Relaxed crystal structures

Tb5O4(SeO3)2Cl3 (C2/m), relaxed in HSE06:
{"group": "C2/m", "cell": {"a": 12.178, "b": 5.465, "c": 9.893, "beta": 91.62}, "sites": [["Tb", "2a", 0, 0, 0], ["Tb", "4i", 0.2854, 0, 0.8975], ["Tb", "4i", 0.4038, 0, 0.2333], ["Se", "4i", 0.0964, 0, 0.3132], ["Cl", "2d", 0, 0.5, 0.5], ["Cl", "4i", 0.1592, 0, 0.6539], ["O", "4i", 0.2291, 0, 0.283], ["O", "8j", 0.0591, 0.2358, 0.2044], ["O", "8j", 0.1432, 0.2545, 0.9414]]}

KClO4 (Pnma), relaxed in HSE06:
{"group": "Pnma", "cell": {"a": 8.941, "b": 5.776, "c": 7.361}, "sites": [["K", "4c", 0.182, 0.25, 0.1598], ["Cl", "4c", 0.067, 0.25, 0.6873], ["O", "4c", 0.9253, 0.25, 0.5974], ["O", "4c", 0.1866, 0.25, 0.5571], ["O", "8d", 0.0793, 0.047, 0.8008]]}

AlOCl (Pmmn), relaxed in HSE06:
{"group": "Pmmn", "origin": 2, "cell": {"a": 3.623, "b": 3.142, "c": 8.819}, "sites": [["Al", "2b", 0.25, 0.75, 0.0927], ["O", "2a", 0.25, 0.25, 0.9567], ["Cl", "2a", 0.25, 0.25, 0.2826]]}

Be3(SO4)2Cl2 (I-4), relaxed in HSE06:
{"group": "I-4", "cell": {"a": 10.696, "c": 7.299}, "sites": [["Be", "2a", 0, 0, 0], ["Be", "2d", 0, 0.5, 0.75], ["Be", "8g", 0.1165, 0.2185, 0.3012], ["S", "8g", 0.3072, 0.1088, 0.52], ["Cl", "8g", 0.1431, 0.0551, 0.1529], ["O", "8g", 0.2345, 0.2113, 0.4387], ["O", "8g", 0.3902, 0.0532, 0.3846], ["O", "8g", 0.3819, 0.1604, 0.6707], ["O", "8g", 0.2201, 0.0143, 0.5901]]}

LiClO4 (Pnma), relaxed in HSE06:
{"group": "Pnma", "cell": {"a": 8.675, "b": 6.94, "c": 4.89}, "sites": [["Li", "4a", 0, 0, 0], ["Cl", "4c", 0.1809, 0.25, 0.4556], ["O", "4c", 0.1254, 0.25, 0.7315], ["O", "4c", 0.3476, 0.25, 0.4541], ["O", "8d", 0.1286, 0.0803, 0.3183]]}

Be4Si2O7Cl2 (Cmc21), relaxed in HSE06:
{"group": "Cmc2_1", "cell": {"a": 9.592, "b": 15.658, "c": 4.608}, "sites": [["Si", "8b", 0.3355, 0.1195, 0.654], ["Be", "8b", 0.2088, 0.047, 0.1559], ["Be", "8b", 0.3055, 0.218, 0.153], ["O", "8b", 0.2908, 0.1254, -0.0046], ["O", "8b", 0.2489, 0.0422, 0.4965], ["O", "8b", 0.2911, 0.2094, 0.4992], ["O", "4a", 0.5, 0.1004, 0.6138], ["Cl", "4a", 0.5, 0.2645, 1.0516], ["Cl", "4a", 0, 0.0784, 1.0753]]}

Be3(SO4)2Cl2 (Fdd2), relaxed in HSE06:
{"group": "Fdd2", "cell": {"a": 17.15, "b": 17.344, "c": 6.647}, "sites": [["Be", "8a", 0, 0, 0], ["Be", "16b", 0.1554, 0.2111, 0.7045], ["S", "16b", 0.0353, 0.0929, 0.668], ["O", "16b", -0.0039, 0.0744, 0.858], ["O", "16b", 0.0728, 0.1675, 0.6954], ["O", "16b", 0.0934, 0.0334, 0.6149], ["O", "16b", 0.2263, 0.1518, 0.7569], ["Cl", "16b", 0.1539, 0.2595, 0.4202]]}

Be5(SO4)3Cl4 (P-4), relaxed in HSE06:
{"group": "P-4", "cell": {"a": 6.75, "c": 7.323}, "sites": [["Be", "1a", 0, 0, 0], ["Be", "4h", 0.2857, 0.2329, 0.2729], ["S", "1c", 0.5, 0.5, 0], ["S", "2g", 0.5, 0, 0.5518], ["Cl", "4h", 0.2361, -0.0387, 0.1562], ["O", "4h", 0.388, 0.3659, 0.1168], ["O", "4h", 0.4268, 0.1674, 0.4423], ["O", "4h", 0.6608, 0.0785, 0.6653]]}

RbClO4 (Pnma), relaxed in HSE06:
{"group": "Pnma", "cell": {"a": 9.396, "b": 5.913, "c": 7.623}, "sites": [["Rb", "4c", 0.1833, 0.25, 0.1609], ["Cl", "4c", 0.0656, 0.25, 0.6906], ["O", "4c", 0.9296, 0.25, 0.6066], ["O", "4c", 0.1778, 0.25, 0.5626], ["O", "8d", 0.0789, 0.0517, 0.8]]}

Be3(SO4)2Cl2 (C2221), relaxed in HSE06:
{"group": "C222_1", "cell": {"a": 9.64, "b": 12.372, "c": 9.291}, "sites": [["Be", "4a", 0.6965, 0, 0], ["Be", "8c", 0.8562, 0.2116, 0.8842], ["S", "8c", 0.6342, 0.2103, 0.0915], ["Cl", "8c", 0.8187, 0.0526, 0.8335], ["O", "8c", 0.6012, 0.0982, 0.0513], ["O", "8c", 0.7532, 0.2504, 0.0098], ["O", "8c", 0.6676, 0.2127, 0.2454], ["O", "8c", 0.5148, 0.2793, 0.0599]]}

Be3(SO4)2Cl2 (I-42d), relaxed in HSE06:
{"group": "I-42d", "cell": {"a": 9.577, "c": 26.015}, "sites": [["Be", "8d", 0.2515, 0.25, 0.125], ["Be", "16e", 0.1409, 0.3655, 0.012], ["S", "16e", 0.3529, 0.1553, 0.0269], ["Cl", "16e", 0.1261, 0.391, 0.09], ["O", "16e", 0.3444, 0.1716, 0.0829], ["O", "16e", 0.2457, 0.2381, 0.0008], ["O", "16e", 0.3312, 1.0085, 0.0141], ["O", "16e", 0.4909, 0.2034, 1.0104]]}
